Relaxed structures from a DFT study of tricarbonyl(2,3-dimethylbutadiene)ruthenium adsorbed on Ru(0001), with a full layer of H in fcc hollows

They can include metastable forms and reference structures, such as a clean host or a free molecule. Learned potentials proposed many of the starting structures, and made any amorphous part.

A slab (C9H26O3Ru65), relaxed in r2SCAN+rVV10 with the first 32 atoms held:
103
Lattice="10.788 0 0 -5.394 9.3427 0 0 0 28" pbc="T T F"
Ru 0 1.557 5
Ru 2.697 1.557 5
Ru 5.394 1.557 5
Ru 8.091 1.557 5
Ru -1.349 3.893 5
Ru 1.349 3.893 5
Ru 4.045 3.893 5
Ru 6.743 3.893 5
Ru -2.697 6.229 5
Ru 0 6.229 5
Ru 2.697 6.229 5
Ru 5.394 6.229 5
Ru -4.045 8.564 5
Ru -1.349 8.564 5
Ru 1.349 8.564 5
Ru 4.045 8.564 5
Ru 1.349 0.779 7.126
Ru 4.045 0.779 7.126
Ru 6.743 0.779 7.126
Ru 9.44 0.779 7.126
Ru 0 3.114 7.126
Ru 2.697 3.114 7.126
Ru 5.394 3.114 7.126
Ru 8.091 3.114 7.126
Ru -1.349 5.45 7.126
Ru 1.349 5.45 7.126
Ru 4.045 5.45 7.126
Ru 6.743 5.45 7.126
Ru -2.697 7.786 7.126
Ru 0 7.786 7.126
Ru 2.697 7.786 7.126
Ru 5.394 7.786 7.126
Ru 0.005 1.555 9.234
Ru 2.702 1.554 9.232
Ru 5.399 1.555 9.232
Ru 8.097 1.555 9.229
Ru -1.343 3.889 9.231
Ru 1.353 3.891 9.231
Ru 4.05 3.89 9.232
Ru 6.748 3.89 9.232
Ru -2.692 6.226 9.233
Ru 0.005 6.226 9.233
Ru 2.702 6.226 9.233
Ru 5.4 6.226 9.233
Ru -4.04 8.562 9.231
Ru -1.343 8.562 9.233
Ru 1.353 8.561 9.233
Ru 4.051 8.562 9.232
Ru 1.357 0.774 11.339
Ru 4.052 0.775 11.336
Ru 6.752 0.774 11.333
Ru 9.447 0.774 11.338
Ru 0.008 3.111 11.338
Ru 2.705 3.11 11.337
Ru 5.402 3.112 11.337
Ru 8.098 3.11 11.337
Ru -1.34 5.445 11.338
Ru 1.356 5.446 11.339
Ru 4.054 5.445 11.338
Ru 6.75 5.445 11.338
Ru -2.69 7.782 11.338
Ru 0.01 7.78 11.337
Ru 2.704 7.781 11.337
Ru 5.403 7.782 11.337
H 5.416 0.007 12.35
H 8.097 0 12.37
H -1.335 2.33 12.371
H 1.36 2.33 12.375
H 4.053 2.341 12.366
H 6.747 2.33 12.368
H -2.685 4.663 12.375
H 0.011 4.669 12.377
H 2.707 4.666 12.375
H 5.404 4.665 12.376
H -4.034 7.003 12.374
H -1.355 6.989 12.364
H 1.366 6.995 12.373
H 4.061 6.997 12.369
H -5.387 9.338 12.375
H -2.687 9.332 12.377
H 4.376 0.909 14.393
H 2.943 7.937 14.423
H -0.847 8.286 14.353
H 8.062 1.893 14.505
C 5.059 1.315 15.132
C -0.096 7.969 15.068
C 6.393 0.792 15.249
H -0.027 6.892 15.185
C 1.124 8.713 15.219
H 4.94 2.381 15.296
C 2.437 8.011 15.393
C 7.566 1.703 15.463
H 2.282 6.994 15.755
H 7.235 2.665 15.854
H 8.309 1.289 16.144
H 3.111 8.525 16.077
Ru -0.287 9.27 16.839
O -3.324 9.009 17.034
C -2.183 9.105 17.011
C 5.404 1.319 18.116
C 0.253 7.892 18.052
O 0.588 7.041 18.741
O 5.59 2.18 18.848

A slab (C9H26O3Ru65), relaxed in r2SCAN+rVV10 with the first 32 atoms held:
103
Lattice="10.788 0 0 -5.394 9.3427 0 0 0 28" pbc="T T F"
Ru 0 1.557 5
Ru 2.697 1.557 5
Ru 5.394 1.557 5
Ru 8.091 1.557 5
Ru -1.349 3.893 5
Ru 1.349 3.893 5
Ru 4.045 3.893 5
Ru 6.743 3.893 5
Ru -2.697 6.229 5
Ru 0 6.229 5
Ru 2.697 6.229 5
Ru 5.394 6.229 5
Ru -4.045 8.564 5
Ru -1.349 8.564 5
Ru 1.349 8.564 5
Ru 4.045 8.564 5
Ru 1.349 0.779 7.126
Ru 4.045 0.779 7.126
Ru 6.743 0.779 7.126
Ru 9.44 0.779 7.126
Ru 0 3.114 7.126
Ru 2.697 3.114 7.126
Ru 5.394 3.114 7.126
Ru 8.091 3.114 7.126
Ru -1.349 5.45 7.126
Ru 1.349 5.45 7.126
Ru 4.045 5.45 7.126
Ru 6.743 5.45 7.126
Ru -2.697 7.786 7.126
Ru 0 7.786 7.126
Ru 2.697 7.786 7.126
Ru 5.394 7.786 7.126
Ru 0.005 1.555 9.233
Ru 2.702 1.553 9.234
Ru 5.399 1.555 9.232
Ru 8.096 1.555 9.231
Ru -1.343 3.89 9.232
Ru 1.353 3.891 9.232
Ru 4.051 3.89 9.229
Ru 6.748 3.89 9.234
Ru -2.693 6.226 9.231
Ru 0.005 6.225 9.231
Ru 2.702 6.226 9.232
Ru 5.399 6.224 9.231
Ru -4.041 8.561 9.233
Ru -1.344 8.561 9.233
Ru 1.354 8.561 9.233
Ru 4.05 8.561 9.232
Ru 1.358 0.772 11.336
Ru 4.052 0.774 11.338
Ru 6.751 0.774 11.337
Ru 9.445 0.774 11.337
Ru 0.007 3.11 11.337
Ru 2.706 3.109 11.334
Ru 5.401 3.11 11.338
Ru 8.1 3.109 11.338
Ru -1.341 5.445 11.338
Ru 1.356 5.447 11.337
Ru 4.053 5.445 11.337
Ru 6.75 5.446 11.338
Ru -2.69 7.782 11.339
Ru 0.008 7.78 11.337
Ru 2.704 7.78 11.338
Ru 5.402 7.779 11.337
H -1.341 2.323 12.376
H 1.372 2.341 12.351
H 4.051 2.335 12.371
H 6.749 2.331 12.375
H -2.685 4.665 12.375
H 0.009 4.676 12.368
H 2.7 4.666 12.367
H 5.406 4.664 12.373
H -4.035 7.005 12.377
H -1.339 7.002 12.374
H 1.359 7 12.376
H 4.057 6.998 12.375
H -2.678 9.329 12.373
H 0.016 9.333 12.369
H 2.708 9.338 12.375
H 5.384 9.322 12.359
H 0.506 1.096 14.332
H 4.31 0.955 14.436
H 0.227 3.046 14.384
H 3.854 4.225 14.544
C 1.267 0.81 15.049
C 0.878 3.48 15.135
C 2.443 1.619 15.22
H -4 9.08 15.153
C 2.239 3.031 15.262
H 0.699 4.537 15.308
C 3.79 0.988 15.402
C 3.358 4.002 15.495
H -1.706 9.302 15.75
H 2.971 4.943 15.887
H 4.427 1.53 16.099
H 4.114 3.624 16.182
Ru 0.985 2.08 16.83
O 8.756 1.631 16.985
C -0.9 1.798 16.977
C 1.595 0.728 18.039
C 1.179 3.476 18.122
O -3.419 9.237 18.726
O 1.3 4.341 18.862

A slab (C9H26O3Ru65), relaxed in r2SCAN+rVV10 with the first 32 atoms held:
103
Lattice="10.788 0 0 -5.394 9.3427 0 0 0 28" pbc="T T F"
Ru 0 1.557 5
Ru 2.697 1.557 5
Ru 5.394 1.557 5
Ru 8.091 1.557 5
Ru -1.349 3.893 5
Ru 1.349 3.893 5
Ru 4.045 3.893 5
Ru 6.743 3.893 5
Ru -2.697 6.229 5
Ru 0 6.229 5
Ru 2.697 6.229 5
Ru 5.394 6.229 5
Ru -4.045 8.564 5
Ru -1.349 8.564 5
Ru 1.349 8.564 5
Ru 4.045 8.564 5
Ru 1.349 0.779 7.126
Ru 4.045 0.779 7.126
Ru 6.743 0.779 7.126
Ru 9.44 0.779 7.126
Ru 0 3.114 7.126
Ru 2.697 3.114 7.126
Ru 5.394 3.114 7.126
Ru 8.091 3.114 7.126
Ru -1.349 5.45 7.126
Ru 1.349 5.45 7.126
Ru 4.045 5.45 7.126
Ru 6.743 5.45 7.126
Ru -2.697 7.786 7.126
Ru 0 7.786 7.126
Ru 2.697 7.786 7.126
Ru 5.394 7.786 7.126
Ru 0.005 1.554 9.228
Ru 2.701 1.554 9.232
Ru 5.399 1.554 9.232
Ru 8.097 1.555 9.232
Ru -1.344 3.89 9.234
Ru 1.354 3.89 9.233
Ru 4.051 3.89 9.233
Ru 6.748 3.89 9.234
Ru -2.692 6.226 9.232
Ru 0.005 6.226 9.233
Ru 2.702 6.226 9.232
Ru 5.399 6.227 9.231
Ru -4.041 8.562 9.232
Ru -1.344 8.562 9.231
Ru 1.354 8.562 9.231
Ru 4.051 8.561 9.232
Ru 1.354 0.776 11.337
Ru 4.054 0.775 11.337
Ru 6.749 0.776 11.337
Ru 9.449 0.776 11.336
Ru 0.008 3.107 11.337
Ru 2.705 3.11 11.339
Ru 5.402 3.109 11.338
Ru 8.099 3.11 11.339
Ru -1.344 5.447 11.335
Ru 1.359 5.447 11.335
Ru 4.052 5.447 11.338
Ru 6.751 5.447 11.338
Ru -2.689 7.78 11.337
Ru 0.008 7.782 11.335
Ru 2.704 7.78 11.337
Ru 5.402 7.781 11.339
H -1.336 2.334 12.377
H 1.358 2.334 12.377
H 4.054 2.328 12.376
H 6.754 2.328 12.376
H 0.008 4.647 12.35
H 2.721 4.659 12.372
H 5.404 4.667 12.373
H 8.088 4.659 12.371
H -4.031 7.001 12.378
H -1.335 7.018 12.364
H 1.355 7.017 12.364
H 4.051 7.001 12.377
H -5.384 9.336 12.375
H -2.692 9.338 12.366
H 0.01 9.334 12.373
H 2.712 9.339 12.365
H -0.993 5.207 14.342
H 0.985 5.187 14.338
H 1.678 8.927 14.523
H -1.616 8.957 14.531
C -1.347 5.907 15.091
C 1.355 5.88 15.086
H 2.431 5.842 15.223
H -2.422 5.889 15.232
C -0.697 7.178 15.26
C 0.731 7.164 15.257
C -1.493 8.428 15.483
C 1.552 8.399 15.476
H 2.547 8.138 15.837
H -2.49 8.186 15.851
H -1.022 9.115 16.185
H 1.099 9.094 16.181
Ru 0.007 5.764 16.823
O -0.016 2.712 16.921
C -0.009 3.857 16.935
C 1.405 6.128 18.078
C -1.379 6.154 18.084
O -2.235 6.398 18.804
O 2.269 6.354 18.794

A slab (C9H26O3Ru65), relaxed in r2SCAN+rVV10 with the first 32 atoms held:
103
Lattice="10.788 0 0 -5.394 9.3427 0 0 0 28" pbc="T T F"
Ru 0 1.557 5
Ru 2.697 1.557 5
Ru 5.394 1.557 5
Ru 8.091 1.557 5
Ru -1.349 3.893 5
Ru 1.349 3.893 5
Ru 4.045 3.893 5
Ru 6.743 3.893 5
Ru -2.697 6.229 5
Ru 0 6.229 5
Ru 2.697 6.229 5
Ru 5.394 6.229 5
Ru -4.045 8.564 5
Ru -1.349 8.564 5
Ru 1.349 8.564 5
Ru 4.045 8.564 5
Ru 1.349 0.779 7.126
Ru 4.045 0.779 7.126
Ru 6.743 0.779 7.126
Ru 9.44 0.779 7.126
Ru 0 3.114 7.126
Ru 2.697 3.114 7.126
Ru 5.394 3.114 7.126
Ru 8.091 3.114 7.126
Ru -1.349 5.45 7.126
Ru 1.349 5.45 7.126
Ru 4.045 5.45 7.126
Ru 6.743 5.45 7.126
Ru -2.697 7.786 7.126
Ru 0 7.786 7.126
Ru 2.697 7.786 7.126
Ru 5.394 7.786 7.126
Ru 0.005 1.554 9.234
Ru 2.702 1.555 9.233
Ru 5.399 1.554 9.23
Ru 8.097 1.555 9.231
Ru -1.344 3.89 9.231
Ru 1.353 3.89 9.233
Ru 4.051 3.89 9.232
Ru 6.747 3.89 9.235
Ru -2.693 6.225 9.231
Ru 0.005 6.226 9.232
Ru 2.702 6.226 9.232
Ru 5.399 6.226 9.231
Ru -4.041 8.562 9.232
Ru -1.344 8.562 9.232
Ru 1.354 8.562 9.232
Ru 4.05 8.562 9.234
Ru 1.356 0.774 11.335
Ru 4.053 0.776 11.338
Ru 6.75 0.775 11.337
Ru 9.448 0.775 11.339
Ru 0.007 3.109 11.338
Ru 2.705 3.11 11.339
Ru 5.4 3.11 11.338
Ru 8.099 3.11 11.339
Ru -1.343 5.444 11.334
Ru 1.358 5.446 11.338
Ru 4.052 5.446 11.335
Ru 6.751 5.446 11.336
Ru -2.693 7.782 11.339
Ru 0.01 7.781 11.335
Ru 2.705 7.78 11.339
Ru 5.402 7.782 11.339
H 5.406 0.002 12.367
H -1.336 2.331 12.379
H 1.357 2.342 12.369
H 4.052 2.327 12.378
H 6.754 2.331 12.375
H -2.691 4.662 12.373
H 0.016 4.662 12.368
H 2.705 4.665 12.375
H 5.402 4.659 12.362
H -4.034 7.01 12.375
H -1.348 7.005 12.357
H 1.36 6.999 12.376
H 4.058 7.005 12.374
H -2.672 9.329 12.368
H 2.705 9.336 12.374
H 5.395 9.33 12.372
H -1.13 5.783 14.366
H -0.459 7.754 14.372
O 1.593 0.806 14.86
O 5.61 5.742 14.879
H -0.45 9.288 15.248
H -1.964 4.517 15.273
C -1.219 5.31 15.344
C -0.283 8.214 15.343
C 6.291 6.472 15.445
C -3.648 9.166 15.434
H -0.258 4.837 15.571
H 0.773 8.068 15.594
C -1.577 6.279 16.429
C -1.142 7.637 16.427
Ru -3.363 7.6 16.491
H 3.985 0.175 17.432
H 7.904 4.907 17.443
C -2.43 5.889 17.518
C -1.61 8.455 17.513
C -4.604 8 17.886
H -2.187 6.185 18.531
H -1.583 8.077 18.527
O 5.484 8.226 18.763

A slab (C9H26O3Ru65), relaxed in r2SCAN+rVV10 with the first 32 atoms held:
103
Lattice="10.788 0 0 -5.394 9.3427 0 0 0 28" pbc="T T F"
Ru 0 1.557 5
Ru 2.697 1.557 5
Ru 5.394 1.557 5
Ru 8.091 1.557 5
Ru -1.349 3.893 5
Ru 1.349 3.893 5
Ru 4.045 3.893 5
Ru 6.743 3.893 5
Ru -2.697 6.229 5
Ru 0 6.229 5
Ru 2.697 6.229 5
Ru 5.394 6.229 5
Ru -4.045 8.564 5
Ru -1.349 8.564 5
Ru 1.349 8.564 5
Ru 4.045 8.564 5
Ru 1.349 0.779 7.126
Ru 4.045 0.779 7.126
Ru 6.743 0.779 7.126
Ru 9.44 0.779 7.126
Ru 0 3.114 7.126
Ru 2.697 3.114 7.126
Ru 5.394 3.114 7.126
Ru 8.091 3.114 7.126
Ru -1.349 5.45 7.126
Ru 1.349 5.45 7.126
Ru 4.045 5.45 7.126
Ru 6.743 5.45 7.126
Ru -2.697 7.786 7.126
Ru 0 7.786 7.126
Ru 2.697 7.786 7.126
Ru 5.394 7.786 7.126
Ru 2.697 1.556 9.231
Ru 5.396 1.551 9.227
Ru 8.104 1.559 9.228
Ru -1.324 3.885 9.235
Ru 1.328 3.888 9.236
Ru 4.051 3.89 9.223
Ru 6.742 3.89 9.221
Ru -2.685 6.221 9.243
Ru 0.006 6.209 9.238
Ru 5.398 6.227 9.212
Ru -4.042 8.562 9.23
Ru -1.344 8.567 9.221
Ru 1.352 8.563 9.226
Ru 4.048 8.562 9.23
Ru 0.005 1.589 9.252
Ru 2.692 6.22 9.253
Ru 1.372 0.756 11.315
Ru 4.05 0.771 11.334
Ru 6.751 0.765 11.333
Ru 9.425 0.76 11.323
Ru 2.718 3.111 11.315
Ru 5.398 3.114 11.326
Ru 8.074 3.107 11.312
Ru 4.068 5.449 11.328
Ru -1.342 5.451 11.333
Ru 6.73 5.453 11.327
Ru -2.689 7.779 11.33
Ru -0.004 7.792 11.315
Ru 2.707 7.79 11.333
Ru 5.396 7.777 11.322
Ru 1.348 5.445 11.371
Ru 0.004 3.095 11.959
H 2.766 4.669 12.342
H 8.061 4.663 12.323
H 1.353 7.05 12.302
H 5.398 9.316 12.337
H 5.404 -0.001 12.37
H 1.538 2.264 12.391
H 4.063 2.323 12.359
H 6.724 2.32 12.35
H 9.249 2.285 12.402
H 5.412 4.668 12.384
H -4.032 6.993 12.369
H -1.339 7.039 12.358
H 4.045 6.991 12.372
H -2.68 9.326 12.375
H 2.698 9.335 12.384
H -0.008 4.794 12.611
C 0.016 2.493 13.812
H -2.424 5.691 14.202
H 7.481 3.519 14.306
O -0.024 1.52 14.471
Ru 0.353 4.556 14.63
C 1.06 6.36 14.596
C 2.065 3.811 14.841
O 1.461 7.393 14.879
H 8.403 2.201 15.048
C -1.724 5.496 15.004
O 3.101 3.39 15.098
C 8.015 3.207 15.201
C -1.726 4.208 15.576
H -1.44 6.369 15.577
H 7.284 3.158 16.016
C -0.661 3.879 16.481
H -0.999 1.741 16.613
C 0.273 4.927 16.752
H -0.075 5.939 16.927
C -0.549 2.557 17.17
H 1.15 4.663 17.333
H 0.495 2.308 17.359
H -1.053 2.63 18.14

A slab (C9H26O3Ru65), relaxed in rev-vdW-DF2 with the first 32 atoms held:
103
Lattice="10.8452 0 0 -5.4226 9.3922 0 0 0 28.1484" pbc="T T F"
Ru 0 1.565 5.027
Ru 2.711 1.565 5.027
Ru 5.423 1.565 5.027
Ru 8.134 1.565 5.027
Ru -1.356 3.914 5.027
Ru 1.356 3.914 5.027
Ru 4.066 3.914 5.027
Ru 6.779 3.914 5.027
Ru -2.711 6.262 5.027
Ru 0 6.262 5.027
Ru 2.711 6.262 5.027
Ru 5.423 6.262 5.027
Ru -4.066 8.609 5.027
Ru -1.356 8.609 5.027
Ru 1.356 8.609 5.027
Ru 4.066 8.609 5.027
Ru 1.356 0.783 7.164
Ru 4.066 0.783 7.164
Ru 6.779 0.783 7.164
Ru 9.49 0.783 7.164
Ru 0 3.131 7.164
Ru 2.711 3.131 7.164
Ru 5.423 3.131 7.164
Ru 8.134 3.131 7.164
Ru -1.356 5.479 7.164
Ru 1.356 5.479 7.164
Ru 4.066 5.479 7.164
Ru 6.779 5.479 7.164
Ru -2.711 7.827 7.164
Ru 0 7.827 7.164
Ru 2.711 7.827 7.164
Ru 5.423 7.827 7.164
Ru 0.005 1.563 9.282
Ru 2.716 1.562 9.281
Ru 5.427 1.563 9.28
Ru 8.14 1.563 9.277
Ru -1.35 3.91 9.28
Ru 1.36 3.911 9.28
Ru 4.072 3.911 9.28
Ru 6.784 3.911 9.28
Ru -2.706 6.258 9.281
Ru 0.005 6.259 9.281
Ru 2.716 6.259 9.282
Ru 5.428 6.259 9.281
Ru -4.062 8.607 9.28
Ru -1.351 8.607 9.281
Ru 1.361 8.606 9.28
Ru 4.072 8.607 9.28
Ru 1.363 0.778 11.398
Ru 4.073 0.779 11.395
Ru 6.786 0.778 11.391
Ru 9.496 0.779 11.396
Ru 0.007 3.127 11.397
Ru 2.718 3.126 11.396
Ru 5.429 3.128 11.395
Ru 8.141 3.126 11.396
Ru -1.349 5.474 11.396
Ru 1.362 5.476 11.398
Ru 4.074 5.474 11.397
Ru 6.785 5.474 11.397
Ru -2.706 7.823 11.396
Ru 0.009 7.822 11.394
Ru 2.717 7.822 11.396
Ru 5.43 7.823 11.396
H 5.447 0.005 12.423
H 8.138 0 12.438
H -1.346 2.342 12.442
H 1.367 2.342 12.443
H 6.781 2.341 12.433
H 4.076 2.353 12.436
H -2.701 4.689 12.442
H 0.009 4.695 12.444
H 2.72 4.691 12.442
H 5.432 4.689 12.444
H -4.056 7.04 12.442
H -1.361 7.029 12.432
H 1.372 7.035 12.442
H 4.078 7.038 12.44
H -5.416 9.388 12.443
H -2.706 9.381 12.442
H -0.832 8.177 14.437
H 4.189 0.725 14.464
H 2.971 8.251 14.604
H 7.744 2.132 14.671
C 4.803 1.208 15.228
C -0.07 7.95 15.185
H 0.118 6.881 15.313
C 6.189 0.842 15.389
H 4.551 2.26 15.388
C 1.057 8.832 15.369
C 7.245 1.888 15.625
C 2.442 8.283 15.573
H 6.793 2.815 16.003
H 2.399 7.253 15.953
H 8.02 1.565 16.332
H 3.049 8.883 16.262
Ru -0.468 9.225 16.948
O -3.478 8.631 17.008
C -2.346 8.849 17.039
C 5.039 1.249 18.242
C 0.175 7.911 18.193
O 0.575 7.096 18.906
O 5.095 2.126 18.989

A slab (C9H26O3Ru65), relaxed in vdW-DF2 with the first 32 atoms held:
103
Lattice="11.1785 0 0 -5.5893 9.6809 0 0 0 29.0136" pbc="T T F"
Ru 0 1.613 5.181
Ru 2.795 1.613 5.181
Ru 5.589 1.613 5.181
Ru 8.384 1.613 5.181
Ru -1.398 4.034 5.181
Ru 1.398 4.034 5.181
Ru 4.191 4.034 5.181
Ru 6.987 4.034 5.181
Ru -2.795 6.455 5.181
Ru 0 6.455 5.181
Ru 2.795 6.455 5.181
Ru 5.589 6.455 5.181
Ru -4.191 8.874 5.181
Ru -1.398 8.874 5.181
Ru 1.398 8.874 5.181
Ru 4.191 8.874 5.181
Ru 1.398 0.807 7.384
Ru 4.191 0.807 7.384
Ru 6.987 0.807 7.384
Ru 9.782 0.807 7.384
Ru 0 3.227 7.384
Ru 2.795 3.227 7.384
Ru 5.589 3.227 7.384
Ru 8.384 3.227 7.384
Ru -1.398 5.647 7.384
Ru 1.398 5.647 7.384
Ru 4.191 5.647 7.384
Ru 6.987 5.647 7.384
Ru -2.795 8.068 7.384
Ru 0 8.068 7.384
Ru 2.795 8.068 7.384
Ru 5.589 8.068 7.384
Ru 0.006 1.611 9.567
Ru 2.8 1.611 9.566
Ru 5.594 1.611 9.565
Ru 8.391 1.611 9.562
Ru -1.391 4.03 9.566
Ru 1.402 4.031 9.566
Ru 4.197 4.031 9.566
Ru 6.992 4.031 9.566
Ru -2.789 6.451 9.566
Ru 0.006 6.45 9.565
Ru 2.8 6.451 9.567
Ru 5.595 6.451 9.567
Ru -4.187 8.872 9.566
Ru -1.392 8.871 9.566
Ru 1.403 8.87 9.565
Ru 4.198 8.872 9.566
Ru 1.405 0.803 11.749
Ru 4.197 0.805 11.744
Ru 6.995 0.803 11.74
Ru 9.787 0.804 11.747
Ru 0.007 3.224 11.748
Ru 2.802 3.223 11.748
Ru 5.595 3.224 11.746
Ru 8.391 3.223 11.747
Ru -1.39 5.643 11.747
Ru 1.403 5.645 11.748
Ru 4.199 5.644 11.748
Ru 6.992 5.643 11.748
Ru -2.789 8.064 11.747
Ru 0.008 8.062 11.743
Ru 2.801 8.063 11.746
Ru 5.596 8.064 11.747
H 5.607 0.005 12.745
H 8.386 -0.001 12.765
H -1.392 2.416 12.772
H 1.405 2.416 12.771
H 4.199 2.425 12.768
H 6.99 2.414 12.763
H -2.787 4.835 12.77
H 0.006 4.841 12.773
H 2.8 4.837 12.77
H 5.596 4.835 12.772
H -4.184 7.258 12.771
H -1.402 7.253 12.763
H 1.411 7.254 12.77
H 4.198 7.257 12.771
H -5.585 9.679 12.77
H -2.791 9.672 12.77
H -0.64 8.269 14.935
H 4.274 0.517 14.968
H 3.129 8.926 15.108
H 7.638 2.348 15.17
C 4.829 1.075 15.712
C 0.151 8.156 15.665
H 0.488 7.133 15.787
C 6.248 0.87 15.88
H 4.455 2.081 15.868
C 1.133 9.197 15.856
C 7.171 2.052 16.117
C 2.595 8.841 16.062
H 2.695 7.808 16.399
H 6.607 2.912 16.483
H 7.969 1.836 16.826
H 3.097 9.488 16.781
O -3.423 8.362 17.517
Ru -0.468 9.368 17.489
C -2.33 8.729 17.559
C 5.013 1.14 18.809
C 0.357 8.114 18.759
O 4.957 2.029 19.543
O 0.864 7.351 19.461
